Relaxed point defects in SeS4Zn5 (I-4)

Each is one defect in a periodic cell, named by the atoms that it adds and removes. Nearby atoms may have rearranged, and its site needn't be the most stable one. Unless it was free, the lattice is the bulk crystal's, which may come from another functional.

One Zn vacancy (S24Se6Zn29, net moment 1.3 μB), relaxed in r2SCAN:
59
Lattice="4.303 4.303 8.1675 0 0 16.335 8.606 -8.606 0" pbc="T T T"
Zn 1.767 -0.892 1.417
S 7.743 -6.018 2.726
Se 4.31 -4.301 2.72
Zn 9.493 -6.829 4.037
Zn 4.309 -0.011 4.096
Zn 6.074 -5.2 4.153
S 10.314 -5.137 5.419
S 6.908 -3.446 5.446
S 3.46 -1.722 5.475
Zn 3.398 2.542 6.739
Zn 8.598 -4.342 6.82
Zn 5.225 -2.559 6.791
Zn 1.775 -0.888 6.873
S 7.694 -5.966 8.157
Se 4.379 -4.347 8.225
S 9.452 -2.598 8.161
S 6.008 -0.846 8.173
S 2.585 0.873 8.169
Zn 9.418 -6.789 9.426
Zn 7.696 -1.815 9.51
Zn 4.292 0.003 9.525
Zn 11.117 -3.413 9.581
S 6.859 -3.469 10.84
Se 8.599 -8.589 10.882
S 10.289 -5.162 10.884
S 3.457 -1.695 10.908
S 5.162 1.7 10.9
Zn 8.531 -4.28 12.19
Zn 5.257 -2.547 12.175
Zn 3.393 2.535 12.187
Zn 1.761 -0.882 12.3
Zn 6.844 0.882 12.315
S 7.743 -6.003 13.594
S 9.461 -2.621 13.604
S 6.031 -0.858 13.641
S 2.604 0.856 13.617
Se 4.302 4.295 13.618
Zn 9.486 -6.82 14.91
Zn 7.756 -1.784 14.949
Zn 6.068 -5.201 15.017
Zn 4.313 0.002 14.979
Zn 11.147 -3.375 15.065
S 10.312 -5.164 16.336
S 6.909 -3.463 16.334
S 3.447 -1.701 16.336
S 5.193 1.688 16.354
Zn 5.207 -2.532 17.633
Zn 3.419 2.532 17.647
Zn 8.625 -4.273 17.743
Zn 6.888 0.869 17.778
S 9.449 -2.549 18.998
S 6.006 -0.862 19.067
S 2.603 0.848 19.066
Zn 7.758 -1.807 20.331
Zn 11.072 -3.355 20.402
Se 8.602 0.002 21.767
S 5.155 1.705 21.78
Zn 6.841 0.889 23.189
Se 12.904 -4.299 24.5
